Relaxed point defects in Y4TaN5 (I4)

Each is one defect in a periodic cell, named by the atoms that it adds and removes. Nearby atoms may have rearranged, and its site needn't be the most stable one. Unless it was free, the lattice is the bulk crystal's, which may come from another functional.

One Ta vacancy (N40Ta7Y32), relaxed in r2SCAN:
79
Lattice="-7.5038 7.5038 0 7.5038 0 9.7218 15.0077 15.0077 19.4436" pbc="T T T"
N 0.784 2.392 2.422
Y -2.96 5.973 2.429
N 3.048 1.669 4.853
N 1.684 4.45 4.875
Y -0.745 5.262 4.85
Y -2.242 8.249 4.85
N 5.425 0.697 7.27
Y 1.486 4.513 7.3
Y 4.516 6.017 7.295
N 2.079 6.807 7.27
N 0.697 9.583 7.27
Y -1.486 10.494 7.3
Ta 0 7.504 7.426
N 3.752 3.752 7.531
N 0 7.504 9.354
Ta 3.752 3.752 9.533
N 5.827 3.051 9.724
Y 6.764 5.262 9.737
N 4.453 5.822 9.701
Y 5.262 8.244 9.737
N 3.051 9.181 9.724
N 1.682 11.957 9.701
Y 2.256 6.751 9.776
Y 0.753 9.759 9.776
N 7.504 7.504 9.924
N 6.846 5.421 12.149
N 5.421 8.161 12.149
N 8.161 9.587 12.149
N 2.083 14.35 12.149
Y 9.035 4.544 12.151
Ta 7.504 7.504 12.16
Y 2.917 8.971 12.154
Y 5.973 10.464 12.151
Y 4.587 13.54 12.154
N 3.752 11.256 12.431
N 7.504 7.504 14.355
Ta 3.752 11.256 14.399
Y 6.751 12.754 14.535
Y 5.25 15.761 14.535
Y 9.746 6.758 14.572
N 10.557 9.188 14.597
Y 8.249 9.746 14.572
N 5.82 10.557 14.597
N 9.173 11.96 14.575
N 4.456 13.338 14.575
N 7.504 15.008 14.951
Ta 7.504 15.008 16.88
N 12.924 8.205 17.016
Y 10.494 8.99 17.022
Y 8.991 12.02 17.017
N 6.802 12.924 17.016
Y 12.017 13.522 17.022
N 9.588 14.306 17.016
N 8.205 17.092 17.016
Y 6.017 17.996 17.017
N 11.256 11.256 17.253
Ta 11.256 11.256 19.255
N 13.326 10.555 19.423
N 11.956 13.331 19.446
N 10.555 16.69 19.423
N 9.181 19.46 19.446
Y 14.255 12.752 19.498
Y 9.746 14.268 19.459
Y 12.752 15.761 19.498
Y 8.244 17.25 19.459
Y 16.475 12.091 21.875
N 14.224 12.616 21.866
N 12.616 15.792 21.866
Y 10.464 16.538 21.873
Y 13.54 17.925 21.875
N 9.896 21.728 21.866
N 11.256 18.76 22.153
Ta 11.256 18.76 24.12
Y 17.262 14.255 24.257
Y 15.761 17.262 24.257
N 13.338 18.055 24.297
N 11.954 20.828 24.319
Y 17.996 16.495 26.739
N 14.311 20.433 26.714

One N vacancy (N39Ta8Y32), relaxed in r2SCAN:
79
Lattice="-7.5038 7.5038 0 7.5038 0 9.7218 15.0077 15.0077 19.4436" pbc="T T T"
N 0.707 2.13 2.438
Y -3.01 6.016 2.425
N 3.067 1.697 4.848
N 1.686 4.458 4.849
Y -0.757 5.254 4.853
Y -2.25 8.261 4.853
N 0 7.504 4.999
Ta 0 7.504 7.101
N 5.411 0.698 7.257
Y 1.493 4.515 7.294
Y 4.501 6.017 7.292
N 2.092 6.805 7.257
N 0.698 9.596 7.257
Y -1.493 10.493 7.294
N 3.752 3.752 7.53
Ta 3.752 3.752 9.545
N 5.843 3.055 9.714
Y 6.737 5.251 9.717
N 4.43 5.844 9.705
Y 2.24 6.755 9.731
Y 5.251 8.27 9.717
N 3.055 9.165 9.714
Y 0.749 9.744 9.731
N 1.66 11.933 9.705
N 7.504 7.504 10.017
Ta 7.504 7.504 12.016
Y 8.992 4.494 12.146
N 6.808 5.426 12.133
N 5.426 8.199 12.133
N 8.199 9.581 12.133
Y 6.016 10.513 12.146
N 2.077 14.312 12.133
Y 2.976 8.989 12.15
Y 4.528 13.522 12.15
N 3.752 11.256 12.387
Ta 3.752 11.256 14.383
Y 9.753 6.747 14.575
N 10.55 9.19 14.571
Y 8.261 9.753 14.575
N 5.818 10.55 14.571
N 9.201 11.94 14.57
Y 6.74 12.745 14.575
N 4.436 13.311 14.57
N 7.504 15.008 14.624
Y 5.242 15.771 14.575
Ta 7.504 15.008 16.702
N 12.931 8.201 17.003
Y 10.493 8.996 17.016
Y 8.991 12.005 17.013
N 6.806 12.931 17.003
Y 12.019 13.515 17.016
N 9.581 14.31 17.003
N 8.201 17.085 17.003
Y 6.017 18.011 17.013
N 11.256 11.256 17.252
Ta 11.256 11.256 19.267
N 13.347 10.578 19.427
N 11.953 13.347 19.436
Y 9.757 14.241 19.439
N 10.578 16.668 19.427
Y 8.27 17.261 19.439
N 9.165 19.457 19.436
Y 14.259 12.768 19.453
Y 12.768 15.757 19.453
Y 16.493 12.032 21.872
N 14.3 12.878 21.881
N 12.878 15.715 21.881
Y 10.513 16.495 21.868
Y 13.522 17.983 21.872
N 9.634 21.804 21.881
Ta 15.008 15.008 22.121
N 11.256 18.76 22.109
Ta 11.256 18.76 24.104
Y 17.27 14.244 24.296
Y 15.771 17.27 24.296
N 13.311 18.075 24.292
N 11.962 20.826 24.292
Y 18.011 16.495 26.735
N 14.309 20.419 26.7
